Relaxed structures: Pbca HfO2(011) on R-3 CaPtF6(01-12)

1 cell of HfO2(011) on 2 of CaPtF6(01-12), with [100] along [2-1-10]; the film is strained by +2.7% and +0.6% in the plane and −1.1% along its normal. The learned potential PET-MAD placed the film on the substrate, for up to three pairs of terminations. DFT then relaxed up to 6 Å on each side of the interface, with the rest of the substrate held and the rest of the film rigid, and the same atoms of each slab alone.

The interface (10 Ca, 60 F, 32 Hf, 64 O and 10 Pt atoms), relaxed in r2SCAN+rVV10:
176
Lattice="5.0675 0 0 0 11.555 0 0 0 50.4" pbc="T T F"
F 3.465 0.219 6.679
F 3.465 5.997 6.679
F 1.066 0.809 7.748
F 1.886 3.916 7.695
F 1.066 6.587 7.748
F 1.886 9.694 7.695
Pt 2.626 5.602 8.342
Pt 2.626 11.38 8.342
Ca 0.142 2.685 8.471
Ca 0.142 8.463 8.471
F 4.184 4.607 8.924
F 4.184 10.385 8.924
F 3.35 1.509 8.986
F 3.35 7.286 8.986
F 1.783 5.184 10.083
F 1.783 10.961 10.083
F 0.884 2.329 10.506
F 0.884 8.106 10.506
F 3.521 2.965 11.539
F 3.521 8.742 11.539
F 4.36 0.301 11.58
F 4.36 6.079 11.58
Pt 0 1.999 12.205
Ca 2.534 4.888 12.205
Pt 0 7.776 12.205
Ca 2.534 10.665 12.205
F 0.708 3.704 12.823
F 0.708 9.482 12.823
F 1.564 1.044 12.864
F 1.564 6.822 12.864
F 4.212 1.666 13.922
F 4.212 7.443 13.922
F 3.389 4.555 14.272
F 3.389 10.332 14.272
F 0.97 5.176 15.33
F 0.97 10.954 15.33
F 1.825 2.516 15.37
F 1.825 8.294 15.37
Ca 0 1.333 15.989
Pt 2.534 4.221 15.989
Ca 0 7.11 15.989
Pt 2.534 9.999 15.989
F 3.242 0.149 16.608
F 4.098 3.267 16.648
F 3.242 5.926 16.608
F 4.098 9.044 16.648
F 1.678 3.888 17.706
F 1.678 9.665 17.706
F 0.856 1 18.056
F 0.856 6.777 18.056
F 3.504 1.621 19.114
F 3.504 7.398 19.114
F 4.359 4.739 19.155
F 4.359 10.516 19.155
Ca 2.526 9.329 19.68
Pt 0.004 0.659 19.774
Ca 2.57 3.545 19.807
Pt 0.006 6.438 19.762
F 0.724 2.367 20.339
F 1.605 5.502 20.301
F 0.695 8.161 20.332
F 1.567 11.25 20.371
F 4.286 0.316 21.522
F 4.273 6.062 21.5
F 3.193 9.363 21.798
F 3.557 3.029 21.942
F 1.086 4.015 22.469
F 1.722 6.947 22.554
F 1.572 1.151 22.697
F 0.717 9.525 22.908
Pt 2.36 8.594 23.331
Pt 2.288 2.818 23.377
Ca 4.976 5.737 23.718
Ca 5.018 11.447 23.745
F 4.032 7.759 23.774
F 3.041 4.482 24.067
F 2.976 10.257 24.196
F 3.538 1.633 24.383
F 0.738 2.649 24.574
F 1.604 7.617 24.873
O 4.194 6.277 25.926
O 0.796 0.238 25.956
Hf 4.945 2.012 26.5
Hf 2.839 7.649 26.653
O 1.086 3.732 26.788
O 3.719 9.471 26.838
O 3.705 3.654 26.859
O 1.269 9.093 27.048
O 3.176 1.232 27.186
Hf 2.236 10.93 27.252
Hf 4.91 5.199 27.501
O 1.609 6.389 27.608
O 0.625 1.796 28.344
Hf 2.379 3.096 28.277
O 3.979 7.224 28.389
Hf 4.95 9.107 28.567
O 1.105 10.823 29.025
O 3.624 10.759 28.992
O 3.63 4.699 29.148
O 1.103 4.59 29.308
Hf 2.306 6.361 29.603
O 1.643 8.323 29.578
Hf 4.833 0.764 29.905
O 3.054 1.921 29.868
O 4.21 8.911 30.613
Hf 2.385 10.026 30.618
Hf 4.84 4.41 30.949
O 0.439 2.465 30.999
O 1.029 6.2 31.256
O 1.065 0.045 31.445
O 3.596 6.234 31.354
O 3.585 0.072 31.554
Hf 2.311 1.844 31.849
O 2.954 3.808 31.795
Hf 4.89 7.773 32.173
O 1.685 8.885 32.154
O 0.447 4.411 32.927
Hf 2.308 5.52 32.909
Hf 4.893 11.451 33.235
O 4.246 9.487 33.286
O 3.619 1.671 33.532
O 1.071 1.699 33.64
O 3.602 7.062 33.73
O 1.082 7.091 33.838
Hf 2.357 8.862 34.134
O 1.712 10.827 34.08
O 2.982 4.348 34.441
Hf 4.845 3.239 34.46
Hf 2.358 0.986 35.195
O 4.219 11.43 35.214
Hf 4.841 6.913 35.519
O 0.423 4.953 35.572
O 1.049 8.689 35.817
O 3.596 8.716 35.926
O 1.065 2.527 36.016
O 3.585 2.555 36.126
Hf 2.311 4.327 36.42
O 2.954 6.29 36.366
Hf 4.89 10.256 36.744
O 1.685 11.368 36.726
O 0.447 6.893 37.498
Hf 2.308 8.002 37.48
Hf 4.893 2.378 37.807
O 4.246 0.415 37.858
O 3.619 4.153 38.103
O 1.071 4.181 38.211
O 3.602 9.544 38.302
O 1.082 9.573 38.41
O 1.694 1.753 38.625
Hf 2.356 11.365 38.718
Hf 4.806 5.766 39.034
O 2.987 6.872 39.042
Hf 2.371 3.463 39.722
O 4.12 2.266 39.784
O 0.495 7.453 40.092
Hf 4.903 9.433 40.062
O 1.015 11.206 40.372
O 1.011 4.959 40.629
O 3.552 5.019 40.636
O 3.545 11.037 40.56
Hf 2.225 6.652 41.097
O 1.464 2.38 41.22
O 3.251 8.504 41.257
Hf 4.787 1.09 41.386
O 0.56 9.387 42.056
Hf 2.292 10.576 42.288
O 3.953 3.003 42.422
Hf 4.929 4.843 42.386
O 0.873 6.691 42.681
O 3.474 0.594 42.836
O 3.468 6.275 42.823
Hf 4.356 8.105 42.928
O 1.023 0.554 42.962
Hf 2.186 2.276 43.033
O 1.177 3.886 43.583
O 3.125 9.434 43.712

The strained slab of Pbca HfO2(011) alone (32 Hf and 64 O atoms), relaxed in r2SCAN+rVV10:
96
Lattice="5.0675 0 0 0 11.555 0 0 0 32" pbc="T T F"
O 4.091 6.305 7.127
O 0.985 0.302 7.248
Hf 5.029 1.909 7.781
O 1.123 3.628 7.866
Hf 2.86 7.634 7.902
O 3.736 3.593 7.992
O 3.751 9.461 8.004
O 1.277 9.055 8.168
O 3.273 1.18 8.425
Hf 4.918 5.158 8.548
Hf 2.287 10.897 8.452
O 1.581 6.353 8.777
Hf 2.425 3.092 9.44
O 0.681 1.804 9.603
O 3.953 7.237 9.58
Hf 4.984 9.089 9.73
O 3.655 10.721 10.19
O 1.129 10.787 10.206
O 3.664 4.7 10.271
O 1.128 4.527 10.455
O 1.655 8.287 10.736
Hf 2.303 6.305 10.769
O 3.089 1.918 11.045
Hf 4.842 0.729 11.098
O 4.229 8.878 11.789
Hf 2.404 9.982 11.794
Hf 4.853 4.369 12.105
O 0.449 2.431 12.203
O 1.036 6.157 12.416
O 3.606 6.201 12.525
O 1.076 0.012 12.616
O 3.595 0.04 12.725
Hf 2.321 1.812 13.02
O 2.965 3.775 12.966
Hf 4.901 7.74 13.344
O 1.696 8.853 13.325
O 0.458 4.378 14.098
Hf 2.318 5.487 14.08
Hf 4.903 11.418 14.406
O 4.257 9.455 14.457
O 3.629 1.638 14.703
O 1.081 1.666 14.811
O 3.613 7.029 14.901
O 1.093 7.058 15.009
Hf 2.368 8.829 15.305
O 1.722 10.794 15.251
Hf 4.856 3.207 15.631
O 2.993 4.315 15.612
Hf 2.369 0.954 16.366
O 4.23 11.398 16.385
O 0.433 4.921 16.743
Hf 4.852 6.881 16.69
O 1.06 8.656 16.988
O 3.606 8.683 17.097
O 1.076 2.494 17.187
O 3.595 2.522 17.296
O 2.965 6.258 17.537
Hf 2.321 4.294 17.591
Hf 4.901 10.223 17.915
O 1.696 11.335 17.897
O 0.458 6.861 18.669
Hf 2.318 7.97 18.651
O 4.257 0.382 19.029
Hf 4.903 2.345 18.978
O 3.629 4.121 19.274
O 1.081 4.149 19.382
O 3.613 9.511 19.473
O 1.093 9.541 19.581
O 1.704 1.72 19.796
Hf 2.366 11.332 19.889
Hf 4.816 5.733 20.205
O 2.997 6.839 20.212
Hf 2.382 3.431 20.893
O 4.131 2.233 20.955
Hf 4.914 9.4 21.233
O 0.505 7.42 21.263
O 1.025 11.173 21.543
O 3.555 11.004 21.731
O 1.022 4.926 21.8
O 3.562 4.986 21.807
Hf 2.235 6.62 22.268
O 1.474 2.348 22.391
O 3.262 8.471 22.428
Hf 4.797 1.058 22.557
O 0.571 9.355 23.227
Hf 2.302 10.544 23.459
O 3.964 2.97 23.593
Hf 4.939 4.811 23.557
O 0.883 6.658 23.852
O 3.485 0.561 24.007
O 3.478 6.242 23.994
O 1.033 0.521 24.133
Hf 4.367 8.073 24.099
Hf 2.196 2.243 24.204
O 1.187 3.853 24.754
O 3.135 9.402 24.882
